Relaxed surfaces of RbVO3 (Pbcm)

Miller indices refer to the conventional cell with roughly a = 5.3 Å, b = 11.4 Å, c = 5.7 Å. A slab's termination, or an adsorbate's site, needn't be the most stable one. Unless it was free, the lattice is the bulk crystal's, which may come from another functional.

A (120) slab (36 O, 12 Rb and 12 V atoms), relaxed in r2SCAN with the first 24 atoms held:
60
Lattice="5.7029 0 0 0 15.5556 0 0 0 27.8603" pbc="T T F"
O 1.426 4.296 11.829
O 1.426 10.26 11.878
O 4.277 8.909 12.103
O 4.277 14.873 12.152
O 1.426 1.743 12.672
Rb 1.426 7.184 12.884
V 1.426 3.306 13.144
O 4.277 5.956 13.375
V 1.426 10.842 13.404
Rb 1.426 14.47 13.412
O 0 11.913 13.666
O 2.851 11.913 13.666
O 0 3.643 14.195
O 2.851 3.643 14.195
Rb 4.277 1.086 14.449
V 4.277 4.714 14.456
O 1.426 9.6 14.485
V 4.277 12.25 14.716
Rb 4.277 8.372 14.977
O 4.277 13.813 15.188
O 1.426 0.682 15.708
O 1.426 6.646 15.758
O 4.277 5.296 15.982
O 4.277 11.26 16.031
O 1.426 7.698 7.948
O 1.426 13.258 8.238
Rb 1.426 10.422 8.769
O 1.426 5.192 8.977
V 1.426 6.808 9.296
O 4.277 9.613 9.525
V 1.426 14.12 9.61
Rb 1.426 2.302 9.727
O 0.004 15.231 9.739
O 2.847 15.231 9.739
O 2.859 7.251 10.329
O 5.695 7.251 10.329
V 4.277 8.335 10.566
V 4.277 0.124 10.704
Rb 4.277 4.735 10.664
O 4.277 1.768 10.895
O 1.426 13.06 10.867
Rb 4.277 11.879 11.164
Rb 1.426 3.676 16.697
O 4.277 2.495 16.994
O 1.426 13.788 16.965
Rb 1.426 10.821 17.196
V 1.426 15.431 17.156
V 1.426 7.221 17.294
O 0.008 8.305 17.531
O 2.844 8.305 17.531
O 2.856 0.324 18.121
O 5.699 0.324 18.121
Rb 4.277 13.254 18.134
V 4.277 1.435 18.25
O 1.426 5.942 18.335
V 4.277 8.748 18.564
O 4.277 10.364 18.884
Rb 4.277 5.134 19.091
O 4.277 2.297 19.623
O 4.277 7.858 19.912

A (101) slab (36 O, 12 Rb and 12 V atoms), relaxed in r2SCAN with the first 30 atoms held:
60
Lattice="7.7864 0 0 0 11.3823 0 0 0 30.2068" pbc="T T F"
O 1.559 2.846 12.456
O 7.311 9.671 12.55
O 3.218 6.109 12.765
Rb 6.988 1.148 12.898
V 2.97 1.883 13.032
V 2.728 7.575 13.292
Rb 6.497 6.839 13.426
O 2.48 0.418 13.559
O 6.173 3.98 13.774
O 4.139 8.537 13.868
O 3.647 2.846 14.397
O 1.613 7.402 14.491
O 5.307 10.965 14.706
Rb 1.29 4.543 14.839
V 5.058 3.808 14.973
V 4.816 9.499 15.233
Rb 0.799 10.234 15.368
O 4.568 5.273 15.501
O 0.475 1.711 15.716
O 6.228 8.537 15.809
O 5.736 2.846 16.339
O 3.702 9.671 16.433
O 7.395 6.109 16.648
Rb 3.378 1.148 16.781
V 7.147 1.883 16.915
V 6.905 7.575 17.175
Rb 2.887 6.839 17.309
O 6.657 0.418 17.442
O 2.564 3.98 17.657
O 0.53 8.537 17.751
O 7.573 0.278 7.763
V 7.764 0.295 9.353
Rb 1.818 6.429 9.666
O 1.028 1.682 9.856
Rb 5.358 3.141 9.861
O 2.723 3.918 10.018
O 0.746 10.146 9.977
O 6.294 0.486 10.094
O 0.136 4.256 10.489
V 1.387 3.21 10.666
O 7.392 7.717 10.766
V 0.411 9.036 11.314
Rb 4.365 10.34 11.513
O 4.108 1.675 11.868
O 2.04 8.462 11.878
O 0.048 2.771 18.329
O 5.767 7.366 18.338
Rb 5.51 4.649 18.693
V 1.677 3.345 18.893
O 2.483 2.026 19.44
V 0.702 8.901 19.541
O 1.952 9.947 19.718
O 3.581 6.177 20.113
O 1.343 4.455 20.23
O 7.152 9.61 20.189
Rb 4.517 8.832 20.345
O 1.061 7.373 20.35
Rb 0.271 0.737 20.541
V 2.111 5.986 20.854
O 2.302 5.969 22.444

A (101) slab (60 O, 20 Rb and 20 V atoms), relaxed in r2SCAN with the first 30 atoms held:
100
Lattice="7.7864 0 0 0 11.3823 0 0 0 37.9724" pbc="T T F"
O 5.736 2.846 16.339
O 3.702 9.671 16.433
O 7.395 6.109 16.648
Rb 3.378 1.148 16.781
V 7.147 1.883 16.915
V 6.905 7.575 17.175
Rb 2.887 6.839 17.309
O 6.657 0.418 17.442
O 2.564 3.98 17.657
O 0.53 8.537 17.751
O 0.038 2.846 18.28
O 5.79 7.402 18.374
O 1.697 10.965 18.589
Rb 5.467 4.543 18.722
V 1.449 3.808 18.856
V 1.207 9.499 19.116
Rb 4.975 10.234 19.25
O 0.959 5.273 19.384
O 4.652 1.711 19.598
O 2.618 8.537 19.692
O 2.126 2.846 20.222
O 0.092 9.671 20.315
O 3.786 6.109 20.53
Rb 7.555 1.148 20.663
V 3.537 1.883 20.798
V 3.295 7.575 21.058
Rb 7.064 6.839 21.192
O 3.047 0.418 21.325
O 6.74 3.98 21.54
O 4.707 8.537 21.634
O 7.464 0.288 7.764
V 0.079 0.219 9.316
Rb 5.386 2.964 9.538
O 1.393 1.422 9.672
O 2.811 3.847 9.799
Rb 1.742 6.343 9.75
O 0.634 9.941 9.821
O 6.536 0.587 10.23
O 0.19 3.937 10.189
V 1.533 3.02 10.423
O 7.366 7.661 11.002
V 0.414 9.039 11.33
Rb 4.53 10.368 11.556
O 2.089 8.544 11.828
O 4.303 1.709 11.912
O 1.714 2.785 12.225
O 7.414 9.854 12.524
O 3.172 6.153 12.696
Rb 7.066 1.321 12.985
V 3.08 1.902 12.987
V 2.702 7.616 13.241
O 2.541 0.429 13.466
Rb 6.335 6.732 13.47
O 6.236 3.982 13.841
O 4.124 8.552 13.849
O 3.644 2.868 14.407
O 1.541 7.429 14.397
O 5.318 10.958 14.707
Rb 1.326 4.534 14.799
V 5.065 3.815 14.981
V 4.813 9.497 15.229
Rb 0.79 10.237 15.297
O 4.572 5.289 15.496
O 0.482 1.718 15.719
O 6.216 8.523 15.801
O 4.226 2.832 22.171
O 2.174 7.409 22.254
O 5.87 10.98 22.477
V 5.63 3.805 22.743
Rb 1.865 4.546 22.675
V 5.377 9.507 22.992
Rb 1.33 10.226 23.173
O 5.124 5.267 23.266
O 1.115 1.737 23.575
O 6.798 8.559 23.566
O 6.318 2.861 24.124
O 4.207 9.673 24.132
Rb 4.108 1.041 24.502
O 0.115 6.12 24.507
V 7.741 1.925 24.731
Rb 3.376 7.012 24.987
V 7.362 7.593 24.985
O 7.27 0.462 25.276
O 3.028 4.163 25.448
O 0.941 8.476 25.747
O 0.567 2.852 26.144
O 6.139 7.4 26.06
Rb 5.912 4.677 26.416
V 2.242 3.348 26.643
O 3.076 1.969 26.971
V 1.123 8.711 27.549
O 3.906 6.279 27.743
O 2.466 9.628 27.783
Rb 0.914 0.652 28.222
O 2.022 4.249 28.151
O 7.631 9.538 28.173
O 1.263 7.113 28.3
Rb 5.056 8.655 28.434
V 2.577 5.91 28.656
O 2.978 5.98 30.209

A (010) slab (12 O, 4 Rb and 4 V atoms), relaxed in r2SCAN:
20
Lattice="5.3014 0 0 0 5.7029 0 0 0 26.4469" pbc="T T F"
O 3.087 1.426 7.948
Rb 5.002 4.277 8.677
O 0.806 1.426 9.36
V 2.447 1.426 9.438
O 3.042 2.873 10.354
O 3.042 5.682 10.354
V 2.49 4.277 11.332
O 0.848 4.277 11.472
Rb 4.92 1.426 12.098
O 3.194 4.277 12.808
O 2.107 1.426 13.639
Rb 0.382 4.277 14.349
O 4.453 1.426 14.975
V 2.811 1.426 15.115
O 2.26 0.021 16.093
O 2.26 2.83 16.093
V 2.854 4.277 17.009
O 4.496 4.277 17.087
Rb 0.299 1.426 17.77
O 2.214 4.277 18.499

A (021) slab (72 O, 24 Rb and 24 V atoms), relaxed in r2SCAN with the first 44 atoms held:
120
Lattice="10.6028 0 0 0 16.1136 0 0 0 27.9852" pbc="T T F"
O 3.012 8.049 11.978
O 8.313 8.049 11.978
O 2.289 16.105 11.978
O 7.591 16.105 11.978
Rb 4.941 5.84 12.173
Rb 10.242 5.84 12.173
Rb 0.361 13.897 12.173
Rb 5.662 13.897 12.173
O 2.108 4.734 13.281
O 7.41 4.734 13.281
O 3.193 12.791 13.281
O 8.495 12.791 13.281
V 2.828 0.321 13.667
V 8.13 0.321 13.667
V 2.473 8.378 13.667
V 7.774 8.378 13.667
O 4.465 0.2 13.788
O 9.767 0.2 13.788
O 0.836 8.256 13.788
O 6.137 8.256 13.788
O 2.289 2.01 13.993
O 7.591 2.01 13.993
O 3.012 10.067 13.993
O 8.313 10.067 13.993
O 4.465 3.82 14.197
O 9.767 3.82 14.197
O 0.836 11.877 14.197
O 6.137 11.877 14.197
V 2.828 3.699 14.319
V 8.13 3.699 14.319
V 2.473 11.756 14.319
V 7.774 11.756 14.319
O 3.193 7.343 14.704
O 8.495 7.343 14.704
O 2.108 15.4 14.704
O 7.41 15.4 14.704
Rb 0.361 6.237 15.812
Rb 5.662 6.237 15.812
Rb 4.941 14.293 15.812
Rb 10.242 14.293 15.812
O 2.289 4.028 16.007
O 7.591 4.028 16.007
O 3.012 12.085 16.007
O 8.313 12.085 16.007
O 3.865 3.955 7.865
O 8.076 4.067 7.929
O 1.437 12.012 7.865
O 7.828 12.124 7.929
Rb 4.825 1.299 8.07
Rb 0.477 9.356 8.07
Rb 9.945 1.985 8.241
Rb 5.959 10.042 8.241
O 2.142 0.794 9.254
O 7.41 0.869 9.288
O 3.159 8.85 9.254
O 8.494 8.926 9.288
V 4.147 4.462 9.381
V 1.155 12.519 9.381
V 7.718 4.474 9.461
V 8.186 12.531 9.461
O 5.933 4.347 9.777
O 3.478 6.104 9.769
O 8.207 6.178 9.799
O 9.971 12.404 9.777
O 1.824 14.161 9.769
O 7.697 14.235 9.799
O 1.027 7.5 10.091
O 4.275 15.557 10.091
O 9.766 0.007 10.23
V 2.658 7.635 10.227
O 6.138 8.063 10.23
V 2.644 15.692 10.227
V 7.762 7.828 10.269
V 8.142 15.884 10.269
O 3.497 3.385 10.438
O 1.804 11.442 10.438
O 8.643 3.526 10.456
O 7.261 11.582 10.456
Rb 0.439 2.232 11.762
Rb 5.684 2.186 11.794
Rb 10.22 10.243 11.794
Rb 4.863 10.289 11.762
Rb 0.383 1.834 16.191
Rb 5.74 1.788 16.223
Rb 10.164 9.845 16.223
Rb 4.919 9.891 16.191
O 3.342 0.495 17.529
O 8.799 0.635 17.548
O 1.96 8.551 17.529
O 7.106 8.692 17.548
V 2.841 4.249 17.716
V 2.461 12.306 17.716
O 4.465 4.014 17.755
V 7.945 4.442 17.758
O 0.836 12.07 17.755
V 7.959 12.499 17.758
O 9.576 4.577 17.894
O 6.328 12.634 17.894
O 2.396 5.899 18.186
O 7.125 5.973 18.216
O 4.669 7.73 18.208
O 2.906 13.956 18.186
O 8.779 14.03 18.216
O 0.632 15.787 18.208
V 2.884 7.603 18.524
V 2.417 15.66 18.524
V 6.456 7.615 18.604
V 9.448 15.672 18.604
O 2.108 3.151 18.698
O 7.443 3.227 18.732
O 3.193 11.208 18.698
O 8.461 11.283 18.732
Rb 4.643 2.035 19.744
Rb 0.658 10.092 19.744
Rb 10.126 2.721 19.915
Rb 5.778 10.778 19.915
O 9.166 0.065 20.12
O 2.527 8.01 20.056
O 6.738 8.122 20.12
O 2.775 16.067 20.056
